Relaxed structures from a DFT study of interstitial Al in Al3Y (P63/mmc)

They can include metastable forms and reference structures, such as a clean host or a free molecule. Learned potentials proposed many of the starting structures, and made any amorphous part.

A periodic cell (72 Al and 24 Y atoms), relaxed in r2SCAN:
96
Lattice="6.2992 -10.9106 0 -6.2992 -10.9106 0 0 0 -13.7064" pbc="T T T"
Y 0 -18.184 -12.564
Al -1.778 -15.574 -12.564
Al 1.778 -15.574 -12.564
Y -3.15 -12.729 -12.564
Y 3.15 -12.729 -12.564
Al 0 -12.495 -12.564
Al -4.927 -10.119 -12.564
Al -1.372 -10.119 -12.564
Al 1.372 -10.119 -12.564
Al 4.927 -10.119 -12.564
Y 0 -7.274 -12.564
Al -3.15 -7.039 -12.564
Al 3.15 -7.039 -12.564
Al -1.778 -4.663 -12.564
Al 1.778 -4.663 -12.564
Al 0 -1.584 -12.564
Al 0 -20.237 -10.28
Al -1.778 -17.158 -10.28
Al 1.778 -17.158 -10.28
Al -3.15 -14.782 -10.28
Al 3.15 -14.782 -10.28
Y 0 -14.547 -10.28
Al -4.927 -11.703 -10.28
Al -1.372 -11.703 -10.28
Al 1.372 -11.703 -10.28
Al 4.928 -11.702 -10.28
Al 0 -9.327 -10.28
Y -3.15 -9.092 -10.28
Y 3.15 -9.092 -10.28
Al -1.778 -6.247 -10.28
Al 1.778 -6.247 -10.28
Y 0 -3.637 -10.28
Y 0 -18.184 -7.995
Al -1.778 -15.574 -7.995
Al 1.778 -15.574 -7.995
Y -3.15 -12.729 -7.995
Y 3.15 -12.729 -7.995
Al 0 -12.495 -7.995
Al -4.927 -10.119 -7.995
Al -1.372 -10.119 -7.995
Al 1.372 -10.119 -7.995
Al 4.927 -10.119 -7.995
Y 0 -7.274 -7.995
Al -3.15 -7.039 -7.995
Al 3.15 -7.039 -7.995
Al -1.778 -4.663 -7.995
Al 1.778 -4.663 -7.995
Al 0 -1.584 -7.995
Al 0 -20.237 -5.711
Al -1.778 -17.158 -5.711
Al 1.778 -17.158 -5.711
Al -3.15 -14.782 -5.711
Al 3.15 -14.782 -5.711
Y 0 -14.547 -5.711
Al -4.927 -11.703 -5.711
Al -1.372 -11.703 -5.711
Al 1.372 -11.703 -5.711
Al 4.928 -11.702 -5.711
Al 0 -9.327 -5.711
Y -3.15 -9.092 -5.711
Y 3.15 -9.092 -5.711
Al -1.778 -6.247 -5.711
Al 1.778 -6.247 -5.711
Y 0 -3.637 -5.711
Y 0 -18.184 -3.427
Al -1.778 -15.574 -3.427
Al 1.778 -15.574 -3.427
Y -3.15 -12.729 -3.427
Y 3.15 -12.729 -3.427
Al 0 -12.495 -3.427
Al -4.927 -10.119 -3.427
Al -1.372 -10.119 -3.427
Al 1.372 -10.119 -3.427
Al 4.927 -10.119 -3.427
Y 0 -7.274 -3.427
Al -3.15 -7.039 -3.427
Al 3.15 -7.039 -3.427
Al -1.778 -4.663 -3.427
Al 1.778 -4.663 -3.427
Al 0 -1.584 -3.427
Al 0 -20.237 -1.142
Al -1.778 -17.158 -1.142
Al 1.778 -17.158 -1.142
Al -3.15 -14.782 -1.142
Al 3.15 -14.782 -1.142
Y 0 -14.547 -1.142
Al -4.927 -11.703 -1.142
Al -1.372 -11.703 -1.142
Al 1.372 -11.703 -1.142
Al 4.928 -11.702 -1.142
Al 0 -9.327 -1.142
Y -3.15 -9.092 -1.142
Y 3.15 -9.092 -1.142
Al -1.778 -6.247 -1.142
Al 1.778 -6.247 -1.142
Y 0 -3.637 -1.142

A periodic cell (73 Al and 24 Y atoms), relaxed in r2SCAN:
97
Lattice="6.2992 -10.9106 0 -6.2992 -10.9106 0 0 0 -13.7064" pbc="T T T"
Y -0.007 -18.192 -12.565
Al -1.755 -15.556 -12.566
Al 1.742 -15.557 -12.566
Y -3.164 -12.724 -12.565
Y 3.151 -12.724 -12.565
Al -0.007 -12.527 -12.566
Al -4.935 -10.118 -12.565
Al -1.399 -10.147 -12.565
Al 1.385 -10.146 -12.565
Al 4.921 -10.118 -12.565
Y -0.007 -7.273 -12.565
Al -3.191 -7.042 -12.565
Al 3.178 -7.041 -12.565
Al -1.799 -4.631 -12.565
Al 1.787 -4.631 -12.565
Al -0.007 -1.583 -12.565
Al -0.007 -9.422 -10.354
Al -1.868 -6.198 -10.354
Al 1.855 -6.198 -10.353
Al -0.007 -20.243 -10.288
Al -1.746 -17.141 -10.3
Al 1.733 -17.141 -10.3
Al -3.123 -14.756 -10.3
Al 3.11 -14.756 -10.3
Y -0.006 -14.547 -10.291
Al -4.94 -11.699 -10.287
Al -1.384 -11.743 -10.3
Al 1.37 -11.743 -10.3
Al 4.927 -11.699 -10.287
Y -3.153 -9.09 -10.288
Y 3.14 -9.09 -10.289
Y -0.007 -3.64 -10.289
Y -0.007 -7.273 -8.361
Y -0.007 -18.194 -8.039
Al -1.768 -15.564 -8.003
Al 1.755 -15.564 -8.003
Y -3.165 -12.723 -8.038
Y 3.151 -12.723 -8.038
Al -0.007 -12.512 -8.003
Al -1.383 -10.152 -8.047
Al 1.37 -10.152 -8.047
Al -4.93 -10.115 -7.994
Al 4.916 -10.115 -7.994
Al -3.189 -7.025 -8.047
Al 3.176 -7.025 -8.048
Al -1.812 -4.641 -8.047
Al 1.799 -4.641 -8.047
Al -0.007 -1.589 -7.994
Al -0.007 -20.225 -5.712
Al -1.654 -17.167 -5.712
Al 1.64 -17.168 -5.712
Al -3.099 -14.664 -5.712
Al 3.087 -14.663 -5.712
Y -0.006 -14.546 -5.713
Al -1.451 -11.809 -5.712
Al 1.438 -11.808 -5.712
Al -4.925 -11.707 -5.712
Al 4.911 -11.707 -5.712
Al -0.007 -9.674 -5.711
Y -3.116 -9.068 -5.711
Y 3.102 -9.067 -5.712
Al -0.006 -7.27 -5.71
Al -2.089 -6.071 -5.711
Al 2.075 -6.071 -5.711
Y -0.007 -3.683 -5.712
Y -0.007 -18.194 -3.386
Al -1.768 -15.563 -3.422
Al 1.756 -15.564 -3.422
Y -3.165 -12.723 -3.387
Y 3.151 -12.723 -3.386
Al -0.007 -12.512 -3.422
Al -1.383 -10.152 -3.376
Al 1.37 -10.152 -3.376
Al -4.93 -10.116 -3.43
Al 4.916 -10.115 -3.43
Al -3.189 -7.025 -3.376
Al 3.176 -7.025 -3.376
Al -1.812 -4.641 -3.376
Al 1.799 -4.641 -3.376
Al -0.007 -1.588 -3.43
Y -0.006 -7.273 -3.059
Al -0.007 -20.243 -1.136
Al -1.746 -17.141 -1.124
Al 1.732 -17.141 -1.124
Al -3.123 -14.755 -1.124
Al 3.11 -14.756 -1.124
Y -0.006 -14.547 -1.134
Al -4.94 -11.699 -1.136
Al -1.384 -11.743 -1.124
Al 1.37 -11.743 -1.124
Al 4.927 -11.699 -1.137
Al -0.007 -9.424 -1.069
Y -3.153 -9.089 -1.135
Y 3.14 -9.089 -1.134
Al -1.869 -6.198 -1.069
Al 1.856 -6.197 -1.069
Y -0.007 -3.64 -1.134

A periodic cell (73 Al and 24 Y atoms), relaxed in r2SCAN:
97
Lattice="6.2992 -10.9106 0 -6.2992 -10.9106 0 0 0 -13.7064" pbc="T T T"
Y -0.018 -7.264 -12.928
Y -0.019 -18.184 -12.601
Al -1.78 -15.554 -12.567
Al 1.743 -15.554 -12.565
Y -3.176 -12.714 -12.601
Y 3.14 -12.713 -12.601
Al -0.019 -12.503 -12.566
Al -4.941 -10.106 -12.558
Al -1.395 -10.143 -12.611
Al 1.358 -10.143 -12.61
Al 4.905 -10.106 -12.557
Al -3.201 -7.016 -12.611
Al 3.163 -7.016 -12.611
Al -1.825 -4.631 -12.611
Al 1.787 -4.632 -12.611
Al -0.018 -1.579 -12.557
Al -0.018 -20.216 -10.275
Al -1.668 -17.158 -10.275
Al 1.626 -17.156 -10.276
Al -3.113 -14.655 -10.276
Al 3.071 -14.651 -10.275
Y -0.021 -14.536 -10.275
Al -1.464 -11.799 -10.276
Al 1.427 -11.799 -10.275
Al -4.936 -11.698 -10.275
Al 4.9 -11.698 -10.275
Al -0.018 -9.665 -10.273
Y -3.127 -9.058 -10.275
Y 3.092 -9.059 -10.275
Al -0.024 -7.261 -10.278
Al -2.104 -6.059 -10.273
Al 2.06 -6.064 -10.273
Y -0.019 -3.674 -10.275
Al -1.781 -15.555 -7.985
Al 1.743 -15.554 -7.986
Al -0.018 -12.501 -7.985
Al -4.941 -10.106 -7.993
Al 4.906 -10.106 -7.992
Al -0.018 -1.579 -7.993
Y -0.019 -18.184 -7.949
Y -3.177 -12.714 -7.95
Y 3.14 -12.713 -7.949
Al -1.396 -10.142 -7.94
Al 1.358 -10.143 -7.939
Al -3.202 -7.015 -7.939
Al 3.164 -7.016 -7.939
Al -1.825 -4.63 -7.939
Al 1.786 -4.631 -7.939
Y -0.019 -7.263 -7.626
Al -0.018 -20.233 -5.7
Al -1.758 -17.132 -5.687
Al 1.72 -17.131 -5.686
Al -3.135 -14.747 -5.688
Al 3.097 -14.746 -5.686
Y -0.019 -14.537 -5.698
Al -4.952 -11.689 -5.7
Al -1.396 -11.733 -5.688
Al 1.358 -11.733 -5.687
Al 4.915 -11.689 -5.7
Y -3.165 -9.079 -5.698
Y 3.128 -9.08 -5.698
Y -0.019 -3.63 -5.698
Al -0.019 -9.413 -5.633
Al -1.881 -6.188 -5.633
Al 1.843 -6.189 -5.633
Y -0.019 -18.183 -3.422
Al -1.767 -15.546 -3.423
Al 1.73 -15.546 -3.422
Y -3.176 -12.714 -3.423
Y 3.139 -12.713 -3.422
Al -0.019 -12.518 -3.423
Al -4.946 -10.109 -3.422
Al -1.41 -10.137 -3.422
Al 1.373 -10.137 -3.422
Al 4.91 -10.109 -3.422
Y -0.019 -7.263 -3.421
Al -3.203 -7.032 -3.422
Al 3.166 -7.032 -3.422
Al -1.812 -4.621 -3.422
Al 1.774 -4.621 -3.422
Al -0.018 -1.573 -3.422
Al -1.758 -17.131 -1.157
Al 1.72 -17.131 -1.157
Al -3.135 -14.746 -1.157
Al 3.097 -14.745 -1.156
Al -1.396 -11.734 -1.157
Al 1.359 -11.734 -1.157
Al -0.019 -9.415 -1.211
Al -1.881 -6.188 -1.211
Al 1.844 -6.188 -1.211
Al -0.018 -20.234 -1.144
Y -0.019 -14.537 -1.148
Al -4.951 -11.689 -1.145
Al 4.915 -11.689 -1.144
Y -3.165 -9.08 -1.146
Y 3.128 -9.08 -1.146
Y -0.019 -3.63 -1.146

A periodic cell (73 Al and 24 Y atoms), relaxed in r2SCAN:
97
Lattice="6.2992 -10.9106 0 -6.2992 -10.9106 0 0 0 -13.7064" pbc="T T T"
Y 0.001 -7.21 -12.715
Y 0.001 -18.307 -12.558
Al 0.001 -12.286 -12.636
Al -4.916 -10.172 -12.582
Al 4.919 -10.172 -12.581
Al -1.382 -9.989 -12.609
Al 1.385 -9.989 -12.609
Al -3.103 -7.097 -12.627
Al 3.105 -7.097 -12.627
Al -1.799 -4.674 -12.567
Al 1.801 -4.674 -12.567
Al 0.001 -1.631 -12.578
Al -1.709 -15.601 -12.466
Al 1.711 -15.602 -12.466
Y -3.09 -12.732 -12.531
Y 3.092 -12.733 -12.531
Al 0.001 -20.358 -10.283
Al -2.213 -17.365 -10.283
Al 2.216 -17.367 -10.283
Al 0.002 -16.556 -10.284
Al -3.17 -14.816 -10.283
Al 3.172 -14.817 -10.283
Y 0 -13.973 -10.283
Al -4.926 -11.757 -10.283
Al 4.928 -11.756 -10.283
Al -1.371 -11.473 -10.283
Al 1.374 -11.473 -10.283
Y -3.149 -9.149 -10.283
Al 0.001 -9.113 -10.283
Y 3.152 -9.149 -10.283
Al -1.54 -6.295 -10.283
Al 1.542 -6.295 -10.283
Y 0.001 -3.642 -10.282
Al -1.709 -15.601 -8.099
Al 1.711 -15.602 -8.099
Y 0.001 -18.307 -8.007
Y -3.089 -12.732 -8.034
Y 3.092 -12.733 -8.035
Al -4.916 -10.172 -7.984
Al 4.919 -10.172 -7.984
Al -1.382 -9.989 -7.957
Al 1.385 -9.989 -7.957
Al -1.799 -4.675 -7.999
Al 1.801 -4.674 -7.999
Al 0.001 -1.631 -7.988
Al 0.001 -12.286 -7.93
Y 0.001 -7.21 -7.851
Al -3.103 -7.097 -7.939
Al 3.106 -7.096 -7.939
Y 0.001 -14.484 -5.776
Al 0.001 -20.289 -5.717
Al -1.728 -17.132 -5.73
Al 1.73 -17.132 -5.73
Al -3.106 -14.761 -5.731
Al 3.108 -14.762 -5.73
Al -4.914 -11.747 -5.728
Al -1.386 -11.665 -5.693
Al 1.389 -11.665 -5.693
Al 4.916 -11.747 -5.727
Al 0.001 -9.301 -5.674
Y -3.177 -9.079 -5.661
Y 3.179 -9.079 -5.662
Al -1.829 -6.208 -5.677
Al 1.832 -6.207 -5.677
Y 0.001 -3.667 -5.707
Y 0.001 -18.222 -3.429
Al -1.718 -15.533 -3.429
Al 1.721 -15.533 -3.429
Y -3.136 -12.721 -3.429
Y 3.138 -12.721 -3.429
Al 0.001 -12.5 -3.429
Al -4.943 -10.166 -3.43
Al 4.945 -10.166 -3.43
Al -1.367 -10.107 -3.43
Al 1.37 -10.107 -3.43
Y 0.001 -7.22 -3.429
Al -3.196 -6.991 -3.43
Al 3.199 -6.991 -3.43
Al -1.825 -4.622 -3.43
Al 1.827 -4.622 -3.43
Al 0.001 -1.619 -3.43
Al -1.386 -11.665 -1.166
Al 1.389 -11.665 -1.166
Al 0.001 -9.301 -1.185
Y -3.177 -9.079 -1.198
Y 3.179 -9.079 -1.198
Al -1.83 -6.207 -1.182
Al 1.832 -6.207 -1.182
Y 0.001 -3.667 -1.152
Al 0.001 -20.289 -1.141
Al -1.727 -17.132 -1.129
Al 1.73 -17.132 -1.129
Al -3.106 -14.761 -1.129
Al 3.108 -14.761 -1.128
Y 0.001 -14.484 -1.083
Al -4.914 -11.747 -1.131
Al 4.916 -11.747 -1.131

A periodic cell (73 Al and 24 Y atoms), relaxed in r2SCAN:
97
Lattice="6.2992 -10.9106 0 -6.2992 -10.9106 0 0 0 -13.7064" pbc="T T T"
Y -0.029 -18.201 -12.572
Al 1.757 -15.591 -12.57
Al -1.799 -15.547 -12.583
Y -3.176 -12.744 -12.573
Y 3.124 -12.74 -12.572
Al -0.059 -12.534 -12.583
Al 1.262 -10.181 -12.637
Al 4.986 -10.182 -12.637
Al -4.915 -10.149 -12.583
Al -1.436 -10.149 -12.583
Y -0.023 -7.29 -12.572
Al -3.176 -7.047 -12.571
Al 3.123 -6.957 -12.637
Al -1.81 -4.681 -12.571
Al 1.746 -4.637 -12.583
Al 0.007 -1.624 -12.583
Y 3.123 -9.106 -10.645
Al 0.007 -20.265 -10.331
Al 1.747 -17.175 -10.277
Al -1.8 -17.138 -10.331
Al -3.176 -14.778 -10.286
Al 3.123 -14.791 -10.277
Y -0.018 -14.567 -10.32
Al -4.937 -11.727 -10.285
Al -1.413 -11.726 -10.285
Al 1.318 -11.738 -10.331
Al 4.93 -11.739 -10.331
Al -0.059 -9.354 -10.331
Y -3.175 -9.097 -10.321
Al -1.8 -6.264 -10.277
Al 1.746 -6.227 -10.331
Y -0.035 -3.657 -10.321
Y -0.067 -18.223 -7.995
Al 1.742 -15.583 -7.995
Al -1.732 -15.482 -7.995
Y -3.175 -12.744 -7.995
Y 3.124 -12.696 -7.995
Al -0.082 -12.625 -7.995
Al 1.044 -10.306 -7.995
Al 5.209 -10.311 -7.996
Al -4.821 -10.124 -7.995
Al -1.527 -10.123 -7.995
Al 3.129 -9.11 -7.994
Y 0.013 -7.311 -7.995
Al -3.176 -7.065 -7.995
Al 3.122 -6.706 -7.995
Al -1.795 -4.672 -7.995
Al 1.678 -4.571 -7.995
Al 0.032 -1.718 -7.995
Al 0.007 -20.265 -5.659
Al 1.747 -17.175 -5.713
Al -1.8 -17.138 -5.66
Al -3.176 -14.778 -5.705
Al 3.123 -14.791 -5.713
Y -0.018 -14.567 -5.67
Al -4.937 -11.727 -5.705
Al -1.414 -11.726 -5.705
Al 1.318 -11.738 -5.66
Al 4.929 -11.739 -5.659
Al -0.059 -9.354 -5.659
Y -3.175 -9.097 -5.669
Al -1.8 -6.264 -5.713
Al 1.746 -6.227 -5.659
Y -0.035 -3.657 -5.669
Y 3.123 -9.107 -5.343
Y -0.03 -18.201 -3.418
Al 1.757 -15.591 -3.42
Al -1.799 -15.547 -3.407
Y -3.176 -12.744 -3.417
Y 3.123 -12.74 -3.418
Al -0.059 -12.535 -3.407
Al 1.261 -10.182 -3.353
Al 4.986 -10.182 -3.353
Al -4.915 -10.149 -3.407
Al -1.436 -10.149 -3.407
Y -0.023 -7.29 -3.418
Al -3.176 -7.047 -3.419
Al 3.123 -6.956 -3.353
Al -1.81 -4.681 -3.419
Al 1.746 -4.637 -3.407
Al 0.007 -1.624 -3.407
Al 0.009 -20.249 -1.142
Al 1.752 -17.172 -1.142
Al -1.784 -17.144 -1.142
Al -3.176 -14.763 -1.142
Al 3.123 -14.797 -1.142
Y -0.019 -14.566 -1.142
Al -4.924 -11.734 -1.142
Al -1.427 -11.734 -1.142
Al 1.331 -11.749 -1.142
Al 4.916 -11.749 -1.142
Al -0.061 -9.338 -1.142
Y -3.176 -9.098 -1.142
Y 3.124 -9.107 -1.143
Al -1.805 -6.261 -1.142
Al 1.732 -6.233 -1.142
Y -0.034 -3.656 -1.142

A periodic cell (73 Al and 24 Y atoms), relaxed in r2SCAN:
97
Lattice="6.2992 -10.9106 0 -6.2992 -10.9106 0 0 0 -13.7064" pbc="T T T"
Y -0.039 -18.191 -12.566
Al -1.831 -15.549 -12.565
Al 1.755 -15.549 -12.565
Y -3.18 -12.731 -12.565
Y 3.103 -12.731 -12.565
Al -0.039 -12.501 -12.565
Al -4.946 -10.154 -12.565
Al 4.869 -10.154 -12.565
Al -1.41 -10.125 -12.565
Al 1.333 -10.126 -12.565
Y -0.038 -7.289 -12.565
Al -3.153 -7.049 -12.565
Al 3.076 -7.049 -12.565
Al -1.787 -4.653 -12.565
Al 1.71 -4.653 -12.565
Al -0.038 -1.624 -12.565
Al -0.038 -20.341 -10.354
Al -1.9 -17.116 -10.354
Al 1.824 -17.116 -10.354
Al -3.221 -14.763 -10.3
Al 3.144 -14.764 -10.3
Y -0.038 -14.558 -10.289
Al -4.96 -11.751 -10.3
Al 4.884 -11.751 -10.3
Al -1.404 -11.706 -10.287
Al 1.328 -11.706 -10.287
Al -0.038 -9.34 -10.287
Y -3.191 -9.097 -10.289
Y 3.114 -9.097 -10.289
Al -1.778 -6.238 -10.3
Al 1.701 -6.238 -10.3
Y -0.038 -3.644 -10.289
Y -0.039 -18.191 -8.363
Al -1.844 -15.559 -8.047
Al 1.767 -15.559 -8.047
Y -3.179 -12.731 -8.038
Y 3.103 -12.731 -8.038
Al -0.038 -12.506 -7.994
Al -4.961 -10.16 -8.047
Al 4.884 -10.16 -8.047
Al -1.414 -10.123 -7.994
Al 1.338 -10.123 -7.994
Y -0.038 -7.29 -8.037
Al -3.156 -7.033 -8.047
Al 3.079 -7.033 -8.047
Al -1.801 -4.661 -8.002
Al 1.724 -4.661 -8.002
Al -0.038 -1.609 -8.002
Al -0.039 -20.596 -5.712
Al -0.038 -18.193 -5.712
Al -2.118 -16.99 -5.712
Al 2.042 -16.989 -5.712
Al -3.245 -14.671 -5.712
Al 3.168 -14.671 -5.711
Y -0.038 -14.601 -5.712
Al -4.892 -11.818 -5.712
Al 4.815 -11.818 -5.711
Al -1.42 -11.715 -5.712
Al 1.343 -11.715 -5.712
Al -0.038 -9.322 -5.712
Y -3.229 -9.075 -5.712
Y 3.153 -9.075 -5.712
Al -1.687 -6.264 -5.712
Al 1.61 -6.264 -5.712
Y -0.038 -3.644 -5.712
Al -1.844 -15.559 -3.376
Al 1.767 -15.559 -3.376
Y -3.179 -12.731 -3.386
Y 3.103 -12.731 -3.385
Al -0.038 -12.506 -3.43
Al -4.961 -10.161 -3.376
Al 4.884 -10.161 -3.376
Al -1.414 -10.123 -3.43
Al 1.338 -10.123 -3.43
Y -0.038 -7.29 -3.386
Al -3.155 -7.032 -3.376
Al 3.079 -7.033 -3.376
Al -1.8 -4.66 -3.421
Al 1.723 -4.661 -3.421
Al -0.038 -1.61 -3.421
Y -0.039 -18.191 -3.06
Al -0.038 -20.341 -1.07
Al -1.901 -17.116 -1.069
Al 1.824 -17.116 -1.07
Al -3.221 -14.763 -1.124
Al 3.144 -14.764 -1.124
Y -0.038 -14.558 -1.135
Al -4.96 -11.751 -1.124
Al 4.884 -11.751 -1.124
Al -1.405 -11.706 -1.136
Al 1.328 -11.706 -1.136
Al -0.038 -9.34 -1.136
Y -3.191 -9.097 -1.135
Y 3.114 -9.097 -1.135
Al -1.778 -6.238 -1.124
Al 1.701 -6.238 -1.124
Y -0.038 -3.644 -1.133

A periodic cell (73 Al and 24 Y atoms), relaxed in r2SCAN:
97
Lattice="6.2992 -10.9106 0 -6.2992 -10.9106 0 0 0 -13.7064" pbc="T T T"
Y 0 -18.222 -12.574
Al -1.766 -15.646 -12.574
Al 1.771 -15.617 -12.574
Y -3.157 -12.772 -12.573
Y 3.142 -12.78 -12.574
Al 0.027 -12.54 -12.574
Al -4.95 -10.13 -12.574
Al -1.364 -10.13 -12.574
Al 1.393 -10.144 -12.574
Al 4.891 -10.144 -12.574
Y -0.015 -7.312 -12.574
Al -3.157 -7.081 -12.574
Al 3.142 -7.116 -12.574
Al -1.786 -4.706 -12.574
Al 1.75 -4.735 -12.574
Al -0.043 -1.629 -12.574
Al -3.157 -14.923 -10.363
Al -5.02 -11.696 -10.363
Al -1.295 -11.696 -10.363
Al -0.041 -20.255 -10.309
Al -1.78 -17.242 -10.308
Al 1.776 -17.197 -10.296
Al 3.142 -14.831 -10.296
Y -0.011 -14.588 -10.297
Al 1.403 -11.729 -10.308
Al 4.881 -11.729 -10.308
Al 0.025 -9.344 -10.309
Y -3.157 -9.138 -10.297
Y 3.142 -9.135 -10.299
Al -1.791 -6.287 -10.296
Al 1.765 -6.332 -10.309
Y -0.004 -3.678 -10.297
Y -3.157 -12.772 -8.373
Al -1.781 -15.652 -8.056
Al 0.025 -12.524 -8.056
Al -4.963 -10.14 -8.056
Al -1.352 -10.14 -8.056
Al 1.765 -4.741 -8.056
Al -0.04 -1.613 -8.056
Y 0.001 -18.222 -8.046
Al 1.766 -15.614 -8.002
Y 3.142 -12.781 -8.046
Al 1.38 -10.152 -8.011
Al 4.904 -10.152 -8.011
Y -0.017 -7.312 -8.046
Al -3.157 -7.086 -8.003
Al 3.142 -7.101 -8.011
Al -1.781 -4.703 -8.002
Al -0.064 -20.163 -5.72
Al -1.712 -17.31 -5.72
Al 1.761 -17.206 -5.72
Al -3.157 -15.178 -5.72
Al 3.142 -14.813 -5.72
Y -0.049 -14.566 -5.72
Al -3.157 -12.775 -5.722
Al 1.493 -11.755 -5.721
Al 4.79 -11.755 -5.721
Al -5.237 -11.57 -5.72
Al -1.077 -11.57 -5.72
Al 0.049 -9.252 -5.721
Y -3.157 -9.181 -5.72
Y 3.142 -9.136 -5.72
Al 1.696 -6.399 -5.721
Al -1.776 -6.295 -5.72
Y 0.034 -3.656 -5.721
Y 0.001 -18.222 -3.394
Al -1.781 -15.652 -3.385
Al 1.766 -15.614 -3.439
Y 3.142 -12.781 -3.395
Al 0.025 -12.524 -3.385
Al 1.38 -10.152 -3.43
Al 4.904 -10.152 -3.43
Al -4.962 -10.14 -3.385
Al -1.352 -10.14 -3.385
Y -0.016 -7.312 -3.394
Al -3.157 -7.086 -3.438
Al 3.142 -7.101 -3.43
Al -1.781 -4.703 -3.439
Al 1.765 -4.741 -3.385
Al -0.04 -1.613 -3.385
Y -3.157 -12.772 -3.07
Al -0.041 -20.255 -1.132
Al -1.78 -17.242 -1.132
Al 1.776 -17.197 -1.145
Al -3.157 -14.921 -1.078
Al 3.142 -14.831 -1.145
Y -0.011 -14.588 -1.144
Al -5.019 -11.697 -1.078
Al -1.296 -11.697 -1.078
Al 1.402 -11.729 -1.133
Al 4.882 -11.729 -1.133
Al 0.025 -9.344 -1.132
Y -3.157 -9.138 -1.143
Y 3.142 -9.135 -1.142
Al -1.791 -6.286 -1.145
Al 1.765 -6.331 -1.132
Y -0.004 -3.678 -1.144
